Relaxed surfaces of CsAs3O8 (P-3)

Miller indices refer to the conventional cell with roughly a = 4.8 Å, c = 9.6 Å. A slab's termination, or an adsorbate's site, needn't be the most stable one. Unless it was free, the lattice is the bulk crystal's, which may come from another functional.

A (0001) slab (12 As, 4 Cs and 32 O atoms), relaxed in r2SCAN:
48
Lattice="4.8221 0 0 0 8.3522 0 0 0 35.2526" pbc="T T F"
Cs 4.811 8.345 8.672
O 0.015 2.729 9.599
O 2.399 7.008 9.621
As 0.005 2.798 11.218
As 2.407 6.942 11.253
O 4.164 1.316 11.828
O 3.892 4.099 11.839
O 1.735 5.484 11.835
O 4.021 7.123 11.811
O 1.463 8.265 11.823
O 1.602 2.931 11.852
As 4.819 0.009 12.912
As 2.414 4.163 12.903
O 3.341 0.074 13.974
O 0.802 1.231 13.997
O 3.083 2.858 13.991
O 0.949 4.257 13.995
O 3.219 5.411 13.97
O 0.664 7.038 13.976
As 2.412 1.39 14.581
As 0 5.567 14.572
O 2.42 1.383 16.208
O 4.812 5.575 16.2
Cs 2.404 4.179 17.617
Cs 0.007 8.349 17.635
O 4.813 2.793 19.045
O 2.421 6.953 19.053
As 4.821 2.786 20.672
As 2.411 6.961 20.681
O 4.15 1.318 21.261
O 1.609 2.945 21.256
O 3.892 4.102 21.279
O 1.747 5.49 21.277
O 4.014 7.118 21.282
O 1.462 8.271 21.257
As 4.819 0.013 22.349
As 2.414 4.167 22.34
O 3.341 0.077 23.414
O 0.809 1.245 23.4
O 3.07 2.86 23.425
O 0.949 4.263 23.429
O 3.212 5.405 23.441
O 0.676 7.045 23.418
As 2.406 1.378 24.034
As 0.004 5.586 24
O 0.012 5.52 25.632
O 2.396 1.447 25.654
Cs 2.422 4.183 26.58

A (0001) slab (6 As, 2 Cs and 16 O atoms), relaxed in r2SCAN with the first 12 atoms held:
24
Lattice="4.8221 0 0 -2.4111 4.1761 0 0 0 33.8308" pbc="T T F"
As 0 0 12.908
O 3.351 0.079 13.985
O 0.804 1.235 13.985
O 3.078 2.862 13.985
As 2.411 1.392 14.577
O 2.411 1.392 16.205
Cs 0 0 17.626
O 0 2.784 19.048
As 0 2.784 20.676
O -0.667 1.314 21.268
O 1.607 2.941 21.268
O -0.94 4.097 21.268
Cs 0 0 8.753
O 0 2.784 9.561
As 0 2.784 11.23
O -0.681 1.301 11.742
O 1.624 2.936 11.742
O -0.944 4.115 11.742
As 0 0 22.378
O 3.335 0.082 23.403
O 0.814 1.247 23.403
O 3.083 2.848 23.403
As 2.411 1.392 24.041
O 2.411 1.392 25.67

A (10-11) slab (18 As, 6 Cs and 48 O atoms), relaxed in r2SCAN with the first 26 atoms held:
72
Lattice="9.6443 0 0 2.4111 10.3191 0 0 0 27.8365" pbc="T T F"
Cs 4.822 8.629 12.009
Cs 9.644 8.629 12.009
O 1.744 2.172 12.281
O 6.566 2.172 12.281
O 3.215 4.109 13.225
O 8.037 4.109 13.225
As 4.822 4.714 13.321
As 9.644 4.714 13.321
O 3.882 1.608 13.555
O 8.705 1.608 13.555
As 2.411 2.624 13.918
As 7.233 2.624 13.918
O 2.411 9.366 13.857
O 7.233 9.366 13.857
O 4.822 6.202 13.979
O 9.644 6.202 13.979
O 0.94 3.641 14.282
O 5.762 3.641 14.282
As 4.822 0.535 14.516
As 9.644 0.535 14.516
O 1.607 1.14 14.612
O 6.429 1.14 14.612
O 3.078 3.077 15.555
O 7.9 3.077 15.555
Cs 2.411 6.939 15.828
Cs 7.233 6.939 15.828
Cs 0.053 0.017 8.17
O 7.808 7.307 8.252
O 3.006 7.441 8.5
O 8.602 4.534 8.637
O 3.756 4.6 8.639
As 7.63 5.958 9.106
As 2.815 5.994 9.206
O 5.939 5.744 9.43
O 10.764 5.79 9.429
O 6.073 3.211 9.685
O 1.233 3.257 9.675
O 2.327 0.8 10.015
O 7.417 0.82 10.033
As 4.831 4.47 10.165
As 9.639 4.509 10.166
As 2.309 2.297 10.654
As 7.178 2.299 10.67
O 3.64 5.81 10.734
O 8.457 5.862 10.658
O 3.837 3.049 10.779
O 8.668 3.119 10.844
O 5.6 4.692 11.789
O 10.419 4.746 11.786
O 4.045 0.557 16.048
O 8.87 0.503 16.051
O 0.976 2.13 16.992
O 5.808 2.2 17.057
O 8.416 9.758 17.102
As 2.466 2.95 17.167
As 7.336 2.952 17.182
O 3.598 9.706 17.178
As 9.65 0.74 17.67
As 4.813 0.779 17.672
O 2.227 4.429 17.803
O 7.317 4.449 17.822
O 3.571 2.038 18.151
O 8.411 1.992 18.162
O 6.116 9.824 18.407
O 10.936 9.778 18.408
As 9.24 9.574 18.631
As 4.426 9.61 18.73
O 5.889 0.649 19.198
O 1.042 0.715 19.2
O 9.05 8.127 19.336
O 4.247 8.261 19.584
Cs 9.591 5.232 19.666

A (10-10) slab (9 As, 3 Cs and 24 O atoms), relaxed in r2SCAN:
36
Lattice="4.8221 0 0 0 9.4363 0 0 0 27.5163" pbc="T T F"
O 0.563 7.672 7.317
O 1.297 4.919 8.151
As 0.35 6.419 8.314
O 3.472 6.256 8.568
Cs 2.427 0.105 9.296
O 3.61 3.887 9.529
As 2.366 5.226 9.649
O 1.176 6.642 9.845
O 4.782 1.684 10.597
O 1.397 4.037 10.654
As 4.681 3.304 10.781
O 3.19 5.872 11.113
O 4.13 3.7 12.365
As 2.425 6.482 12.526
O 2.432 8.108 12.539
O 0.802 5.914 12.643
O 1.472 3.632 13.709
Cs 0 0 13.758
As 0 4.718 13.758
O 3.351 5.804 13.807
O 4.02 3.522 14.873
O 2.39 1.328 14.977
As 2.397 2.954 14.99
O 0.692 5.736 15.151
O 1.632 3.565 16.403
As 0.141 6.132 16.735
O 3.425 5.399 16.863
O 0.04 7.752 16.919
O 3.646 2.795 17.671
As 2.456 4.21 17.868
O 1.213 5.549 17.987
Cs 2.395 9.331 18.22
O 1.35 3.18 18.948
As 4.472 3.017 19.202
O 3.525 4.517 19.365
O 4.259 1.764 20.199

A (11-20) slab (15 As, 5 Cs and 40 O atoms), relaxed in r2SCAN:
60
Lattice="8.3522 0 0 0 9.4363 0 0 0 27.9036" pbc="T T F"
O 5.272 6.111 7.324
O 4.045 3.802 8.172
O 1.116 3.88 8.378
O 6.756 3.809 8.476
As 5.478 5.12 8.573
O 2.48 1.611 8.993
As 2.709 3.223 9.04
Cs 0.013 9.292 9.01
As 8.169 4.639 9.323
O 7.089 5.975 9.409
O 4.519 5.644 9.994
O 1.177 5.763 9.952
O 8.224 3.555 10.711
O 2.881 3.667 10.719
O 5.455 3.473 10.949
Cs 4.043 0.065 11.473
As 4.173 4.709 11.483
As 1.375 6.4 11.52
O 1.312 8.032 11.532
O 6.962 1.293 11.592
As 6.909 2.919 11.645
O 2.932 5.921 12.087
O 5.45 5.718 12.328
O 0.071 5.747 12.451
O 4.05 3.675 13.002
O 7.11 3.561 13.217
O 1.317 3.657 13.302
As 5.564 6.359 13.913
O 5.539 7.99 13.895
Cs 0 0 13.952
O 2.814 1.446 14.009
As 2.788 3.078 13.99
As 0 4.718 13.952
O 7.036 5.779 14.602
O 1.242 5.876 14.687
O 4.302 5.761 14.901
O 8.281 3.689 15.452
O 2.902 3.719 15.576
O 5.42 3.515 15.817
As 1.444 6.517 16.259
O 1.39 8.144 16.312
O 7.041 1.405 16.372
As 6.978 3.036 16.383
As 4.179 4.728 16.42
Cs 4.309 9.372 16.43
O 2.897 5.963 16.955
O 5.471 5.769 17.184
O 0.128 5.881 17.193
O 3.833 3.792 17.91
O 7.175 3.673 17.951
O 1.264 3.462 18.494
As 0.183 4.797 18.58
Cs 8.339 0.144 18.894
As 5.643 6.213 18.863
O 5.873 7.825 18.911
As 2.875 4.316 19.331
O 1.596 5.628 19.428
O 7.236 5.556 19.526
O 4.307 5.634 19.732
O 3.08 3.325 20.579
